Relaxed crystal structures

Ti3Ge2N6 (R-3m), relaxed in r2SCAN:
{"group": "R-3m", "cell": {"a": 3.032, "c": 44.499}, "sites": [["Ti", "3a", 0, 0, 0], ["Ti", "6c", 0, 0, 0.3881], ["Ge", "6c", 0, 0, 0.1207], ["N", "6c", 0, 0, 0.6941], ["N", "6c", 0, 0, 0.0789], ["N", "6c", 0, 0, 0.8004]]}

Ti8Si3N10 (R3m), relaxed in r2SCAN:
{"group": "R3m", "cell": {"a": 2.967, "c": 85.749}, "sites": [["Si", "3a", 0, 0, 0], ["Ti", "3a", 0, 0, 0.357], ["Ti", "3a", 0, 0, 0.3097], ["N", "3a", 0, 0, 0.7041], ["N", "3a", 0, 0, 0.6293], ["Ti", "3a", 0, 0, 0.0517], ["Ti", "3a", 0, 0, 0.9483], ["N", "3a", 0, 0, 0.3993], ["N", "3a", 0, 0, 0.2674], ["Ti", "3a", 0, 0, 0.7472], ["Ti", "3a", 0, 0, 0.5861], ["N", "3a", 0, 0, 0.0948], ["N", "3a", 0, 0, 0.9052], ["Ti", "3a", 0, 0, 0.4424], ["Ti", "3a", 0, 0, 0.2242], ["N", "3a", 0, 0, 0.7887], ["N", "3a", 0, 0, 0.5446], ["Si", "3a", 0, 0, 0.809], ["Si", "3a", 0, 0, 0.5243], ["N", "3a", 0, 0, 0.1479], ["N", "3a", 0, 0, 0.8521]]}

Ti4Ge3N8 (R-3m), relaxed in r2SCAN:
{"group": "R-3m", "cell": {"a": 3.01, "c": 60.098}, "sites": [["Ge", "3a", 0, 0, 0], ["N", "6c", 0, 0, 0.3529], ["Ti", "6c", 0, 0, 0.7106], ["N", "6c", 0, 0, 0.0626], ["Ti", "6c", 0, 0, 0.4167], ["N", "6c", 0, 0, 0.7681], ["Ge", "6c", 0, 0, 0.7989], ["N", "6c", 0, 0, 0.1422]]}

Ti11Ge4N18 (C2/m), relaxed in r2SCAN:
{"group": "C2/m", "cell": {"a": 5.313, "b": 9.204, "c": 14.613, "beta": 97.05}, "sites": [["Ti", "2a", 0, 0, 0], ["Ti", "4g", 0, 0.3277, 0], ["Ti", "4i", 0.3855, 0, 0.1636], ["Ti", "8j", 0.3939, 0.3327, 0.1682], ["Ti", "4i", 0.1271, 0, 0.3761], ["Ge", "8j", 0.1237, 0.3336, 0.3659], ["N", "4i", 0.6967, 0, 0.0828], ["N", "8j", 0.695, 0.3328, 0.084], ["N", "4i", 0.0799, 0, 0.2426], ["N", "8j", 0.0822, 0.3331, 0.2384], ["N", "4i", 0.789, 0, 0.4076], ["N", "8j", 0.8105, 0.3262, 0.4049]]}

Ti10Ge5N18 (Cm), relaxed in r2SCAN:
{"group": "Cm", "cell": {"a": 5.282, "b": 9.151, "c": 14.784, "beta": 96.84}, "sites": [["Ti", "2a", 0, 0, 0], ["Ti", "4b", 0.0127, 0.3295, 0.0002], ["Ti", "2a", 0.3967, 0, 0.1614], ["Ti", "4b", 0.4002, 0.3344, 0.1681], ["Ti", "2a", 0.1329, 0, 0.3727], ["Ge", "4b", 0.1295, 0.3334, 0.3633], ["N", "2a", 0.7048, 0, 0.0833], ["N", "4b", 0.7028, 0.3324, 0.0833], ["N", "2a", 0.0863, 0, 0.2406], ["N", "4b", 0.0892, 0.3324, 0.2371], ["N", "2a", 0.7953, 0, 0.4029], ["N", "4b", 0.8165, 0.3263, 0.4029], ["N", "2a", 0.3148, 0, 0.9189], ["N", "4b", 0.3145, 0.3334, 0.917], ["Ti", "2a", 0.6248, 0, 0.8353], ["Ti", "4b", 0.6186, 0.3311, 0.8355], ["N", "2a", 0.9301, 0, 0.7623], ["N", "4b", 0.9291, 0.3337, 0.7623], ["Ge", "2a", 0.8873, 0, 0.636], ["Ge", "4b", 0.8873, 0.3333, 0.636], ["N", "2a", 0.207, 0, 0.5952], ["N", "4b", 0.2076, 0.3333, 0.5969]]}

Ti7Si3N9 (P3m1), relaxed in r2SCAN:
{"group": "P3m1", "cell": {"a": 2.963, "c": 26.009}, "sites": [["Si", "1a", 0, 0, 0], ["Ti", "1b", "1/3", "2/3", 0.0774], ["N", "1c", "2/3", "1/3", 0.1233], ["Ti", "1a", 0, 0, 0.1707], ["N", "1b", "1/3", "2/3", 0.2182], ["Ti", "1c", "2/3", "1/3", 0.2662], ["N", "1a", 0, 0, 0.3086], ["Si", "1a", 0, 0, 0.3757], ["N", "1c", "2/3", "1/3", 0.3943], ["Ti", "1b", "1/3", "2/3", 0.9219], ["N", "1c", "2/3", "1/3", 0.8766], ["Ti", "1a", 0, 0, 0.8297], ["N", "1b", "1/3", "2/3", 0.7824], ["Ti", "1c", "2/3", "1/3", 0.7341], ["N", "1a", 0, 0, 0.6873], ["Ti", "1b", "1/3", "2/3", 0.64], ["N", "1c", "2/3", "1/3", 0.5972], ["Si", "1c", "2/3", "1/3", 0.5303], ["N", "1a", 0, 0, 0.512]]}

Ti10Ge5N18 (Cm), relaxed in r2SCAN:
{"group": "Cm", "cell": {"a": 5.282, "b": 9.13, "c": 14.605, "beta": 97.59}, "sites": [["Ti", "2a", 0, 0, 0], ["Ti", "4b", -0.0172, 0.3286, -0.0019], ["Ti", "2a", 0.3754, 0, 0.1633], ["Ti", "4b", 0.3849, 0.3299, 0.163], ["Ti", "2a", 0.1213, 0, 0.3711], ["Ge", "4b", 0.1137, 0.3311, 0.3628], ["N", "2a", 0.6837, 0, 0.0803], ["N", "4b", 0.6867, 0.3323, 0.0819], ["N", "2a", 0.0755, 0, 0.2432], ["N", "4b", 0.0779, 0.3363, 0.2384], ["N", "2a", 0.7792, 0, 0.4188], ["N", "4b", 0.8054, 0.3265, 0.405], ["N", "2a", 0.2902, 0, 0.9133], ["N", "4b", 0.2911, 0.3319, 0.9136], ["Ti", "2a", 0.6027, 0, 0.8331], ["Ti", "4b", 0.5847, 0.3399, 0.8242], ["N", "2a", 0.9038, 0, 0.7636], ["N", "4b", 0.8982, 0.3332, 0.7548], ["Ge", "2a", 0.8284, 0, 0.5569], ["Ge", "4b", 0.857, 0.3336, 0.6286], ["N", "2a", 0.1804, 0, 0.581], ["N", "4b", 0.172, 0.3305, 0.5854]]}
